Relaxed point defects in K3TaNb2O9 (P3m1)

Each is one defect in a periodic cell, named by the atoms that it adds and removes. Nearby atoms may have rearranged, and its site needn't be the most stable one. Unless it was free, the lattice is the bulk crystal's, which may come from another functional.

Ta in place of one O atom (K18Nb12O53Ta7, charge +5), loosely relaxed in r2SCAN:
90
Lattice="8.4995 4.9072 0 0 9.8143 0 0 0 13.9173" pbc="T T T"
Nb 0.069 3.303 1.117
Nb 5.726 13.107 1.066
Nb 2.844 8.283 1.176
K 5.652 6.547 2.244
O 8.489 6.486 2.245
O 7.04 8.981 2.21
O 5.627 11.418 2.226
K 2.833 1.654 2.26
O 4.22 4.046 2.338
O 1.384 4.118 2.271
K 0.017 6.542 2.253
O 2.793 6.518 2.341
O 1.381 8.963 2.255
O 4.212 8.987 2.303
O 7.067 13.847 2.288
Ta 2.89 4.931 3.357
Ta 8.425 4.918 3.381
Ta 5.763 9.882 3.35
K 8.278 8.06 4.355
O 7.06 5.659 4.537
O 5.648 8.151 4.516
O 7.085 10.605 4.512
O 2.513 3.235 4.571
K 5.633 3.271 4.629
O 0.027 8.104 4.564
K 2.82 8.1 4.608
O 1.345 10.541 4.58
O 4.302 10.667 4.575
O 4.208 5.638 4.673
O 1.492 5.484 4.813
Nb 2.826 11.168 5.635
Nb 5.635 6.637 5.66
Nb 8.487 11.545 5.77
Ta 1.793 3.967 6.274
O 8.486 9.56 6.628
O 3.439 2.821 6.816
O 5.782 4.79 6.935
O 7.126 7.235 6.856
O 1.406 7.26 6.949
O 4.372 7.532 6.881
K 5.691 9.819 6.904
O 7.035 12.136 6.919
K 8.481 14.677 6.898
O 2.765 9.833 6.963
K 3.499 5.41 7.385
Nb 5.802 3.358 8.217
Nb 8.274 8.026 8.173
Nb 2.821 8.241 8.258
O 1.566 3.924 8.37
O 0.04 1.581 9.233
K 2.844 1.674 9.246
K 0.042 6.487 9.24
O 7.095 9.045 9.229
O 5.588 11.401 9.176
O 4.316 4.098 9.337
K 5.677 6.576 9.343
O 1.405 9.011 9.25
O 4.245 8.991 9.257
O 7.153 13.847 9.264
O 2.824 6.577 9.373
Ta 2.96 4.946 10.544
Ta 5.654 9.911 10.471
Ta 0.032 9.81 10.573
O 2.743 3.251 11.476
O 1.368 5.626 11.47
O 7.079 5.7 11.528
O 0.023 8.156 11.544
O 5.652 8.179 11.528
O 4.238 10.645 11.55
O 7.048 10.639 11.523
O 4.221 5.681 11.624
K 2.855 8.201 11.632
K 8.485 8.181 11.595
O 1.407 10.616 11.574
K 5.708 13.09 11.613
Nb 2.861 1.679 12.748
Nb 0.076 6.526 12.744
Nb 5.701 6.659 12.801
O 4.217 2.478 13.847
O 1.423 7.298 13.843
O 8.479 9.781 13.841
O 1.413 2.459 13.869
K 2.861 4.933 13.915
O 5.663 4.898 13.891
O 7.096 7.34 13.86
O 4.258 7.353 13.889
K 0.012 9.812 13.894
O 2.821 9.812 13.874
K 5.675 9.839 13.867
O 7.077 12.251 13.863

Ta in place of one O atom (K18Nb12O53Ta7, charge +7), loosely relaxed in r2SCAN:
90
Lattice="8.4995 4.9072 0 0 9.8143 0 0 0 13.9173" pbc="T T T"
O 6.986 7.247 0.033
O 1.288 7.103 0.149
O 7.236 12.151 0.196
Nb 0.038 2.935 0.961
Nb 2.756 8.209 1.043
Nb 5.563 3.404 1.133
Ta 7.483 10.725 1.458
O 5.637 10.973 1.791
O 0.505 4.481 2.062
O 4.301 8.82 2.217
O 4.163 3.933 2.317
O 2.939 6.385 2.32
K 5.641 6.464 2.296
O 8.453 6.529 2.318
O 1.494 9.109 2.276
K 2.827 11.409 2.251
O 7.055 13.676 2.355
K 0.67 6.974 2.848
Ta 5.386 9.688 3.517
O 7.185 10.394 3.531
Ta 2.987 4.999 3.622
Ta 8.495 4.952 3.599
O 2.741 3.222 4.507
O 4.329 5.66 4.639
O 7.09 5.734 4.586
O 5.712 8.182 4.573
K 8.495 8.232 4.595
O 1.398 10.604 4.61
O 4.29 10.696 4.57
O 1.51 5.694 4.723
K 2.857 8.22 4.728
K 5.723 13.063 4.653
O 0.001 8.222 4.756
Nb 2.804 1.777 5.833
Nb 5.732 6.573 5.929
Nb 0.161 6.628 5.956
O 1.411 2.486 6.929
O 4.23 2.474 6.883
O 5.723 4.892 6.932
O 4.271 7.354 6.91
O 7.106 7.372 6.943
O 2.847 9.805 6.917
K 5.662 9.844 6.935
O 8.426 9.795 6.865
O 7.054 12.182 6.877
K 0.041 0.058 6.977
K 2.909 4.944 6.981
O 1.436 7.337 7.029
Nb 0.038 3.363 8.124
Nb 5.759 13.112 8.118
Nb 2.897 8.337 8.175
K 2.856 1.689 9.202
O 1.423 4.128 9.233
O 4.264 4.079 9.235
K 5.695 6.564 9.244
O 8.496 6.561 9.243
O 4.317 9 9.246
O 5.676 11.431 9.222
O 7.125 13.862 9.236
O 2.86 6.542 9.279
K 0.049 6.59 9.252
O 1.445 9.019 9.269
O 7.108 9.032 9.255
Ta 2.917 4.943 10.303
Ta 5.738 9.874 10.342
Ta 0.017 0.142 10.402
O 2.811 3.26 11.509
K 5.696 3.298 11.545
O 7.088 5.679 11.549
O 5.688 8.148 11.504
K 2.843 8.198 11.51
K 8.495 8.193 11.534
O 4.227 10.615 11.45
O 1.384 0.824 11.562
O 1.426 5.66 11.601
O 4.242 5.652 11.554
O 0.044 8.182 11.585
O 7.048 10.687 11.562
Nb 0.081 6.593 12.51
Nb 5.585 6.585 12.618
Nb 2.934 11.506 12.554
K 5.29 9.641 13.565
O 4.186 7.267 13.8
O 2.731 9.701 13.814
O 4.268 12.217 13.803
O 1.49 2.48 13.875
O 5.664 4.834 13.902
K 2.82 4.895 13.896
O 7.814 9.654 13.885
K 8.464 14.622 13.878

Ta in place of one O atom (K18Nb12O53Ta7, charge +4, atomic moments summing to 0.9 μB), loosely relaxed in r2SCAN:
90
Lattice="8.4995 4.9072 0 0 9.8143 0 0 0 13.9173" pbc="T T T"
Nb 0.007 3.227 1.12
Nb 5.57 3.249 1.124
Nb 2.822 8.216 1.179
O 0.004 1.59 2.23
K 2.811 1.623 2.247
O 2.864 6.505 2.248
K 5.633 6.531 2.246
O 7.073 8.992 2.213
O 5.681 11.424 2.218
K 8.485 11.443 2.24
O 1.424 4.062 2.281
O 1.39 8.955 2.261
O 4.233 9.004 2.277
O 7.061 13.883 2.255
O 4.216 4.015 2.352
Ta 8.38 4.858 3.37
Ta 2.762 4.959 3.408
Ta 5.754 9.83 3.394
K 8.368 8.117 4.421
O 7.108 5.726 4.526
O 1.435 5.838 4.479
O 5.684 8.187 4.504
O 1.395 10.57 4.522
O 7.115 10.585 4.548
O 4.362 10.749 4.533
K 5.618 3.285 4.644
O 4.238 5.712 4.607
K 2.847 8.115 4.567
O 8.478 13.093 4.583
O 2.523 3.418 4.827
Nb 2.819 11.092 5.61
Nb 0.025 6.613 5.742
Nb 5.642 6.587 5.671
O 0.349 4.682 6.636
Ta 1.965 3.548 6.735
O 5.754 4.889 6.876
O 1.43 7.34 6.915
O 7.168 7.321 6.862
O 4.44 7.56 6.864
O 2.806 9.783 6.916
K 5.699 9.847 6.912
O 7.055 12.149 6.885
K 8.459 14.67 6.906
O 3.758 2.712 7.017
K 3.371 5.536 7.192
Nb 5.696 3.326 8.175
Nb 8.261 7.998 8.223
Nb 2.799 8.236 8.271
O 1.686 3.942 8.749
K 0.008 6.515 9.222
O 1.397 9.04 9.239
O 4.253 9.025 9.243
O 7.108 9.139 9.214
O 5.597 11.458 9.196
O 7.118 13.872 9.217
O 4.331 4.175 9.264
O 8.485 6.489 9.277
O 2.821 6.604 9.315
K 5.631 6.554 9.317
K 2.848 11.392 9.328
Ta 2.848 4.885 10.486
Ta 5.654 9.862 10.487
Ta 8.451 14.656 10.547
O 1.353 5.62 11.433
O 2.778 3.237 11.468
O 7.052 5.673 11.533
O 0.01 8.139 11.523
O 5.663 8.177 11.5
O 7.041 10.642 11.54
K 5.642 3.261 11.601
O 4.186 5.688 11.556
K 2.822 8.151 11.62
K 8.465 8.161 11.602
O 1.377 10.601 11.561
O 4.237 10.627 11.555
Nb 2.791 11.414 12.732
Nb 5.634 6.565 12.783
Nb 8.485 11.421 12.802
O 1.413 2.454 13.847
O 4.216 2.469 13.848
O 0.005 4.874 13.848
O 1.43 7.323 13.833
O 7.085 7.339 13.842
O 4.253 7.375 13.848
O 7.079 12.255 13.848
K 2.811 4.904 13.879
O 5.631 4.909 13.881
O 2.812 9.815 13.867
K 5.655 9.808 13.873
K 8.462 14.681 13.89

Ta in place of one O atom (K18Nb12O53Ta7, charge +6, atomic moments summing to 0.8 μB), loosely relaxed in r2SCAN:
90
Lattice="8.4995 4.9072 0 0 9.8143 0 0 0 13.9173" pbc="T T T"
Nb 0.079 3.311 1.104
Nb 5.739 13.11 1.051
Nb 2.853 8.294 1.173
O 0.004 1.577 2.241
K 2.84 1.652 2.245
K 5.659 6.544 2.24
O 7.047 8.973 2.196
O 5.632 11.414 2.232
O 4.228 4.035 2.339
O 1.384 4.132 2.278
O 2.81 6.512 2.343
K 0.031 6.551 2.25
O 1.396 8.963 2.277
O 4.223 8.989 2.307
O 7.075 13.846 2.294
Ta 2.907 4.925 3.326
Ta 5.786 9.87 3.323
Ta 8.425 4.919 3.368
K 8.246 8.04 4.318
O 7.069 5.653 4.542
O 5.647 8.137 4.518
O 7.111 10.601 4.495
O 2.446 3.201 4.55
K 5.649 3.269 4.615
O 0.027 8.113 4.58
K 2.82 8.073 4.611
O 1.34 10.561 4.61
O 4.345 10.64 4.589
O 4.215 5.606 4.681
O 1.544 5.498 4.856
Nb 2.876 11.13 5.581
Nb 5.631 6.62 5.655
Nb 8.45 11.566 5.776
Ta 1.747 4.018 6.203
O 8.435 9.505 6.571
O 3.319 2.797 6.789
O 5.77 4.769 6.939
O 7.165 7.215 6.854
O 4.391 7.504 6.892
O 2.781 9.814 6.932
K 5.678 9.809 6.905
O 7.023 12.131 6.924
K 8.483 14.669 6.915
O 1.391 7.227 6.962
K 3.481 5.39 7.381
Nb 5.805 3.369 8.248
Nb 8.216 8.051 8.206
O 1.524 3.893 8.29
Nb 2.82 8.24 8.261
O 0.03 1.603 9.247
K 2.832 1.678 9.243
O 1.406 9.021 9.243
O 5.586 11.4 9.177
O 4.301 4.092 9.333
K 0.036 6.507 9.261
O 4.237 8.993 9.261
O 7.074 9.048 9.255
O 7.158 13.86 9.276
O 2.823 6.57 9.372
K 5.664 6.578 9.354
Ta 5.635 9.932 10.492
Ta 2.968 4.965 10.567
Ta 0.037 9.825 10.584
O 2.748 3.26 11.48
O 1.372 5.633 11.474
O 7.084 5.708 11.537
O 0.032 8.166 11.548
O 5.651 8.189 11.537
O 7.044 10.651 11.528
O 4.234 5.691 11.635
K 2.855 8.211 11.638
K 8.486 8.192 11.601
O 1.414 10.627 11.579
O 4.231 10.653 11.558
K 5.715 13.105 11.622
Nb 0.083 6.538 12.744
Nb 2.86 1.697 12.751
Nb 5.71 6.677 12.805
O 1.427 7.304 13.849
O 8.489 9.785 13.841
O 1.422 2.467 13.872
O 4.223 2.482 13.85
K 2.871 4.946 13.915
O 5.673 4.899 13.9
O 7.109 7.346 13.864
O 4.266 7.358 13.897
K 0.021 9.817 13.896
O 2.823 9.818 13.882
K 5.68 9.848 13.867
O 7.086 12.253 13.867

Ta in place of one K atom (K17Nb12O54Ta7, charge +4), loosely relaxed in r2SCAN:
90
Lattice="8.4995 4.9072 0 0 9.8143 0 0 0 13.9173" pbc="T T T"
Nb 2.812 8.111 1.129
Nb 5.689 3.364 1.165
Nb 8.484 8.177 1.15
O 0.046 1.606 2.189
O 1.403 4.105 2.243
O 4.245 4.077 2.213
O 2.85 6.536 2.235
O 7.051 8.938 2.192
O 1.389 8.982 2.235
K 2.877 11.446 2.235
O 7.055 4.17 2.343
K 0.009 6.547 2.276
K 5.673 6.553 2.258
O 4.284 8.973 2.334
O 5.77 11.438 2.36
Ta 0.095 0.076 3.411
Ta 2.742 4.838 3.437
Ta 5.639 9.833 3.36
O 1.581 10.501 4.431
O 2.886 3.263 4.491
O 4.333 5.698 4.458
O 7.383 10.096 4.549
K 5.633 3.255 4.591
O 1.507 5.735 4.569
K 2.833 8.159 4.58
O 5.911 8.177 4.635
O 4.372 10.611 4.637
O 8.405 13.101 4.554
O 7.481 6.242 4.67
Ta 7.867 8.253 5.325
Nb 2.846 11.412 5.733
Nb 5.461 6.423 5.767
Nb 0.011 6.658 5.756
O 1.005 2.534 6.343
O 8.414 9.635 6.716
O 5.749 4.893 6.817
O 4.189 7.328 6.807
O 7.009 12.152 6.793
O 4.1 2.494 6.906
K 2.764 4.872 6.904
O 1.352 7.294 6.897
O 6.953 7.589 6.856
O 2.737 9.864 6.893
K 8.489 14.711 6.916
K 5.531 9.884 6.997
Nb 2.815 8.188 8.215
Nb 5.653 13.063 8.193
Nb 0.026 3.283 8.29
O 0.031 1.587 9.117
O 1.488 4.067 9.14
O 4.267 4.115 9.189
O 2.837 6.53 9.189
K 5.666 6.539 9.231
O 1.401 8.979 9.211
O 4.262 8.977 9.191
O 7.125 9.007 9.235
O 5.659 11.427 9.203
K 8.493 11.447 9.249
O 7.094 13.875 9.167
K 2.85 11.434 9.282
Ta 2.868 4.919 10.502
Ta 0.005 9.788 10.496
Ta 5.651 9.83 10.501
O 1.4 0.809 11.501
O 2.855 3.279 11.497
O 1.419 5.71 11.484
O 4.249 5.729 11.522
O 7.078 5.726 11.472
O 5.671 8.18 11.501
O 4.255 10.612 11.505
O 7.063 10.631 11.523
O 8.488 13.086 11.51
K 0.032 3.267 11.603
K 2.834 8.178 11.594
K 5.67 13.083 11.596
Nb 5.694 6.572 12.743
Nb 8.483 11.432 12.77
Nb 2.849 11.455 12.804
O 1.439 2.467 13.831
O 0.009 4.902 13.829
O 5.7 4.903 13.845
O 1.444 7.347 13.828
O 7.108 7.345 13.804
K 2.847 4.897 13.868
O 4.28 7.374 13.855
K 0.028 9.807 13.865
O 2.854 9.816 13.86
K 5.664 9.831 13.884
O 4.287 12.243 13.859
O 7.123 12.27 13.882

Nb in place of one O atom (K18Nb13O53Ta6, charge +3), loosely relaxed in r2SCAN:
90
Lattice="8.4995 4.9072 0 0 9.8143 0 0 0 13.9173" pbc="T T T"
Nb 5.685 13.06 1.119
Nb 0.056 3.269 1.161
Nb 2.843 8.241 1.173
O 7.056 8.975 2.212
O 5.656 11.414 2.206
O 0.007 1.584 2.251
K 2.834 1.638 2.261
O 1.391 4.107 2.253
O 4.232 4.062 2.304
K 0.02 6.524 2.266
O 2.784 6.511 2.333
K 5.656 6.533 2.265
O 1.394 8.971 2.253
O 4.225 8.988 2.286
O 7.069 13.861 2.262
Ta 2.899 4.928 3.437
Ta 5.741 9.838 3.418
Ta 8.437 14.678 3.423
K 8.337 8.086 4.411
O 2.652 3.204 4.491
O 7.075 5.663 4.52
O 0.035 8.101 4.542
O 5.676 8.163 4.52
O 7.112 10.589 4.51
O 4.349 10.71 4.541
K 5.64 3.273 4.634
O 4.243 5.679 4.629
K 2.843 8.112 4.619
O 1.331 10.546 4.617
O 1.485 5.482 4.789
Nb 5.701 6.611 5.745
Nb 2.827 11.207 5.655
Nb 0.009 6.574 5.813
Nb 1.848 3.798 6.349
O 7.215 7.28 6.808
O 8.493 9.716 6.797
O 3.629 2.787 6.893
O 5.749 4.888 6.901
O 1.421 7.336 6.934
O 4.411 7.528 6.902
K 5.701 9.834 6.927
O 7.016 12.19 6.861
K 8.469 14.662 6.915
O 2.784 9.816 6.964
K 3.379 5.461 7.261
Nb 5.719 3.338 8.19
Nb 8.36 8.075 8.206
Nb 2.809 8.265 8.239
O 1.61 3.979 8.654
O 0.012 1.57 9.23
K 0.002 6.513 9.225
O 7.069 9.092 9.224
O 5.574 11.452 9.162
O 7.109 13.854 9.222
K 2.841 1.645 9.269
O 4.31 4.152 9.281
O 2.82 6.595 9.33
K 5.673 6.582 9.312
O 1.39 9.013 9.254
O 4.242 9.021 9.254
Ta 2.879 4.933 10.48
Ta 5.661 9.853 10.475
Ta 8.498 14.701 10.543
O 1.34 5.629 11.442
O 2.75 3.247 11.462
O 7.048 5.696 11.512
O 5.639 8.189 11.523
O 4.231 10.645 11.535
O 7.035 10.658 11.522
O 8.498 13.064 11.53
K 5.663 3.271 11.594
O 4.174 5.687 11.571
K 2.838 8.177 11.618
K 8.466 8.164 11.597
O 1.379 10.607 11.562
Nb 2.839 1.66 12.738
Nb 0.03 6.51 12.764
Nb 5.679 6.577 12.808
O 1.406 2.447 13.847
O 4.213 2.47 13.84
O 1.416 7.308 13.835
O 7.075 7.332 13.841
O 8.477 9.779 13.828
O 7.071 12.255 13.847
K 2.837 4.915 13.902
O 5.648 4.897 13.861
O 4.24 7.342 13.882
O 2.816 9.801 13.864
K 5.666 9.81 13.871
K 8.496 14.7 13.895

Nb in place of one O atom (K18Nb13O53Ta6, charge +5), loosely relaxed in r2SCAN:
90
Lattice="8.4995 4.9072 0 0 9.8143 0 0 0 13.9173" pbc="T T T"
Nb 0.068 3.31 1.115
Nb 5.731 13.115 1.067
Nb 2.846 8.287 1.173
O 8.491 6.491 2.246
K 5.654 6.55 2.242
O 7.043 8.978 2.213
O 5.63 11.416 2.232
K 2.836 1.656 2.259
O 4.223 4.047 2.338
O 1.392 4.114 2.263
K 0.02 6.546 2.256
O 2.801 6.52 2.332
O 1.385 8.968 2.263
O 4.216 8.986 2.301
O 7.07 13.85 2.289
Ta 5.762 9.882 3.348
Ta 2.89 4.943 3.35
Ta 8.433 4.931 3.383
K 8.287 8.069 4.36
O 7.05 5.66 4.533
O 5.646 8.148 4.523
O 7.078 10.603 4.519
O 2.514 3.228 4.563
K 5.633 3.273 4.626
O 0.023 8.116 4.569
K 2.822 8.103 4.608
O 1.329 10.564 4.599
O 4.3 10.655 4.574
O 4.196 5.635 4.685
O 1.463 5.509 4.759
Nb 2.845 11.177 5.639
Nb 5.644 6.634 5.666
Nb 8.483 11.554 5.758
Nb 1.797 4.001 6.254
O 8.479 9.555 6.635
O 3.475 2.789 6.822
O 7.146 7.239 6.845
O 5.784 4.792 6.94
O 1.408 7.239 6.944
O 4.373 7.519 6.897
K 5.69 9.814 6.906
O 7.033 12.134 6.917
K 8.48 14.674 6.904
O 2.759 9.822 6.953
K 3.497 5.391 7.386
Nb 5.8 3.356 8.216
Nb 8.28 8.038 8.191
Nb 2.826 8.238 8.252
O 1.549 3.93 8.43
O 0.033 1.573 9.228
K 2.842 1.669 9.248
K 0.04 6.49 9.241
O 1.404 9.002 9.248
O 7.088 9.038 9.236
O 5.589 11.395 9.177
O 4.316 4.09 9.339
K 5.679 6.575 9.34
O 4.241 8.99 9.261
O 7.151 13.839 9.265
O 2.827 6.572 9.37
Ta 2.953 4.946 10.541
Ta 5.65 9.917 10.472
Ta 0.032 9.811 10.569
O 2.743 3.249 11.478
O 1.366 5.627 11.472
O 7.078 5.698 11.527
O 0.021 8.154 11.544
O 5.651 8.176 11.529
O 7.046 10.638 11.526
O 4.218 5.678 11.62
K 2.854 8.201 11.629
K 8.485 8.181 11.596
O 1.406 10.612 11.572
O 4.237 10.643 11.552
K 5.708 13.093 11.614
Nb 2.86 1.688 12.748
Nb 0.074 6.533 12.743
Nb 5.7 6.664 12.794
O 4.216 2.475 13.849
O 1.421 7.3 13.845
O 8.479 9.779 13.841
O 1.411 2.455 13.867
K 2.862 4.937 13.912
O 5.662 4.894 13.892
O 7.095 7.338 13.858
O 4.258 7.353 13.887
K 0.012 9.816 13.893
O 2.819 9.81 13.874
K 5.676 9.843 13.868
O 7.079 12.25 13.866

Nb in place of one O atom (K18Nb13O53Ta6, charge +7), loosely relaxed in r2SCAN:
90
Lattice="8.4995 4.9072 0 0 9.8143 0 0 0 13.9173" pbc="T T T"
O 6.981 7.268 0.039
O 1.298 7.124 0.129
O 7.226 12.152 0.181
Nb 0.049 2.925 0.962
Nb 2.759 8.214 1.047
Nb 5.56 3.413 1.139
Nb 7.468 10.715 1.452
O 5.617 11.013 1.819
O 0.512 4.457 2.074
O 4.321 8.826 2.204
O 4.155 3.942 2.313
O 2.934 6.394 2.318
K 5.641 6.466 2.299
O 8.457 6.514 2.312
O 1.502 9.104 2.28
K 2.825 11.411 2.254
O 7.051 13.688 2.351
K 0.653 6.97 2.833
Ta 5.38 9.685 3.526
O 7.178 10.376 3.548
Ta 8.494 4.949 3.606
Ta 2.979 5.005 3.619
O 2.739 3.227 4.508
O 4.323 5.661 4.638
O 7.089 5.735 4.586
O 5.697 8.177 4.579
K 8.49 8.226 4.599
O 1.397 10.603 4.612
O 4.282 10.694 4.576
O 1.504 5.697 4.717
K 2.849 8.218 4.728
K 5.718 13.062 4.653
O 8.496 13.126 4.749
Nb 2.802 1.78 5.832
Nb 5.728 6.568 5.936
Nb 0.158 6.624 5.958
O 1.407 2.484 6.929
O 4.227 2.474 6.885
O 5.719 4.89 6.93
O 4.266 7.352 6.913
O 7.102 7.371 6.945
O 2.845 9.805 6.92
K 5.662 9.842 6.938
O 8.426 9.794 6.863
O 7.05 12.182 6.873
K 0.039 0.056 6.979
K 2.906 4.943 6.98
O 1.433 7.336 7.027
Nb 0.038 3.358 8.127
Nb 5.758 13.108 8.122
Nb 2.895 8.337 8.172
K 2.857 1.687 9.203
O 1.424 4.126 9.23
O 4.265 4.078 9.232
K 0.049 6.589 9.25
K 5.695 6.562 9.246
O 8.495 6.561 9.243
O 4.315 9 9.247
O 5.676 11.431 9.222
O 7.124 13.864 9.234
O 2.859 6.54 9.278
O 1.443 9.017 9.269
O 7.109 9.033 9.254
Ta 2.918 4.945 10.301
Ta 5.74 9.869 10.345
Ta 0.019 0.139 10.403
K 0.002 3.283 11.531
O 2.814 3.259 11.507
K 5.7 3.3 11.546
O 4.245 5.653 11.55
K 2.844 8.198 11.512
O 5.691 8.15 11.505
O 4.233 10.612 11.453
O 1.388 0.821 11.559
O 1.43 5.659 11.594
O 7.093 5.683 11.553
O 0.041 8.18 11.58
O 7.049 10.686 11.561
Nb 0.089 6.59 12.507
Nb 5.584 6.584 12.621
Nb 2.94 11.506 12.555
K 5.305 9.645 13.573
O 4.191 7.269 13.798
O 2.741 9.705 13.815
O 4.272 12.22 13.8
O 1.496 2.472 13.871
O 5.666 4.839 13.9
K 2.818 4.898 13.893
O 7.865 9.659 13.861
K 8.466 14.622 13.875

Nb in place of one O atom (K18Nb13O53Ta6, charge +6, atomic moments summing to 0.9 μB), loosely relaxed in r2SCAN:
90
Lattice="8.4995 4.9072 0 0 9.8143 0 0 0 13.9173" pbc="T T T"
Nb 0.079 3.317 1.102
Nb 5.742 13.116 1.054
Nb 2.855 8.299 1.168
O 0.004 1.58 2.242
K 2.842 1.655 2.243
K 5.662 6.548 2.238
O 7.05 8.974 2.2
O 5.635 11.414 2.236
O 4.233 4.037 2.337
O 1.393 4.128 2.27
O 2.817 6.516 2.335
K 0.034 6.554 2.253
O 1.4 8.968 2.285
O 4.227 8.99 2.306
O 7.08 13.847 2.293
Ta 2.91 4.935 3.32
Ta 5.784 9.869 3.322
Ta 8.431 4.929 3.368
K 8.252 8.046 4.322
O 2.451 3.2 4.545
O 7.059 5.654 4.536
O 5.645 8.135 4.523
O 7.105 10.601 4.502
O 1.325 0.768 4.625
K 5.646 3.272 4.614
O 0.023 8.126 4.584
K 2.822 8.077 4.61
O 4.341 10.637 4.587
O 4.2 5.603 4.692
O 1.511 5.521 4.801
Nb 2.882 11.133 5.586
Nb 5.639 6.618 5.659
Nb 8.443 11.575 5.767
Nb 1.754 4.056 6.192
O 8.427 9.502 6.575
O 3.335 2.775 6.799
O 7.18 7.216 6.845
O 5.774 4.77 6.943
O 4.392 7.495 6.902
O 2.775 9.802 6.925
K 5.674 9.806 6.906
O 7.02 12.131 6.925
K 8.482 14.665 6.92
O 1.395 7.202 6.955
K 3.485 5.374 7.389
Nb 5.804 3.366 8.249
Nb 8.222 8.054 8.216
O 1.511 3.903 8.337
Nb 2.824 8.235 8.258
O 0.027 1.595 9.244
K 2.831 1.674 9.247
O 1.405 9.012 9.239
O 5.585 11.395 9.178
O 4.304 4.086 9.339
K 0.037 6.504 9.26
O 4.234 8.991 9.263
O 7.069 9.043 9.258
O 7.157 13.853 9.28
O 2.825 6.567 9.372
K 5.665 6.576 9.353
Ta 5.633 9.933 10.493
Ta 2.964 4.964 10.564
Ta 0.039 9.825 10.581
O 2.747 3.257 11.482
O 1.373 5.632 11.478
O 7.086 5.705 11.538
O 0.032 8.164 11.549
O 5.651 8.186 11.537
O 7.044 10.649 11.53
O 4.232 5.688 11.634
K 2.855 8.211 11.636
K 8.486 8.192 11.601
O 1.416 10.622 11.577
O 4.232 10.65 11.56
K 5.715 13.107 11.623
Nb 0.082 6.543 12.744
Nb 2.86 1.704 12.752
Nb 5.71 6.678 12.8
O 8.489 9.785 13.842
O 1.42 2.463 13.869
O 4.224 2.48 13.852
K 2.872 4.948 13.912
O 5.673 4.897 13.901
O 1.426 7.305 13.852
O 7.108 7.345 13.864
O 4.266 7.358 13.896
K 0.022 9.82 13.896
O 2.823 9.817 13.883
K 5.681 9.85 13.867
O 7.087 12.251 13.868

Nb in place of one K atom (K17Nb13O54Ta6, charge +4), loosely relaxed in r2SCAN:
90
Lattice="8.4995 4.9072 0 0 9.8143 0 0 0 13.9173" pbc="T T T"
Nb 2.772 8.108 1.13
Nb 5.681 3.388 1.162
Nb 8.464 8.189 1.152
O 0.049 1.609 2.195
O 1.406 4.104 2.242
O 4.243 4.076 2.217
O 2.853 6.533 2.24
O 7.066 8.943 2.211
O 1.389 8.981 2.237
K 2.862 11.45 2.241
O 7.056 4.163 2.341
K 5.663 6.564 2.255
O 4.283 8.975 2.328
O 5.762 11.438 2.348
K 8.494 11.455 2.275
Ta 0.075 0.102 3.421
Ta 2.732 4.839 3.435
Ta 5.6 9.847 3.356
O 1.567 10.509 4.44
O 2.877 3.267 4.497
O 4.328 5.696 4.463
K 5.627 3.252 4.594
O 1.494 5.73 4.567
K 2.832 8.165 4.579
O 5.92 8.18 4.623
O 7.355 10.148 4.558
O 4.361 10.613 4.63
O 8.41 13.103 4.552
O 7.436 6.178 4.667
Nb 7.864 8.298 5.293
Nb 0.014 6.678 5.75
Nb 5.476 6.415 5.759
Nb 2.821 11.428 5.757
O 1.043 2.517 6.4
O 8.435 9.636 6.705
O 5.75 4.89 6.826
O 4.212 7.336 6.804
O 6.974 7.583 6.841
O 7.019 12.151 6.799
O 4.107 2.492 6.907
K 2.778 4.882 6.905
O 1.364 7.299 6.896
O 2.744 9.864 6.897
K 8.49 14.712 6.922
K 5.532 9.881 6.985
Nb 2.817 8.182 8.21
Nb 5.655 13.067 8.195
Nb 0.036 3.266 8.285
O 0.03 1.581 9.125
O 1.492 4.065 9.138
O 4.274 4.11 9.189
O 2.847 6.528 9.182
K 5.669 6.535 9.232
O 1.412 8.974 9.211
O 4.276 8.973 9.193
O 7.132 9.002 9.218
O 5.666 11.419 9.205
K 8.498 11.445 9.248
O 7.1 13.867 9.168
K 2.852 11.43 9.288
Ta 2.866 4.915 10.507
Ta 0.007 9.788 10.505
Ta 5.64 9.83 10.482
O 2.86 3.276 11.491
O 1.428 5.706 11.482
O 4.257 5.727 11.522
O 7.085 5.716 11.476
O 5.685 8.174 11.5
O 1.404 10.618 11.499
O 4.267 10.604 11.501
O 7.075 10.623 11.52
O 8.496 13.078 11.513
K 0.033 3.262 11.603
K 5.666 3.274 11.596
K 2.829 8.175 11.593
Nb 5.678 6.594 12.737
Nb 8.453 11.426 12.755
Nb 2.846 11.455 12.82
O 1.448 2.462 13.831
O 0.014 4.897 13.831
O 5.703 4.896 13.848
O 1.453 7.344 13.832
O 7.114 7.343 13.811
K 2.839 4.899 13.866
O 4.288 7.368 13.851
K 0.019 9.814 13.866
O 2.86 9.812 13.856
K 5.653 9.83 13.888
O 4.291 12.241 13.854
O 7.132 12.261 13.876
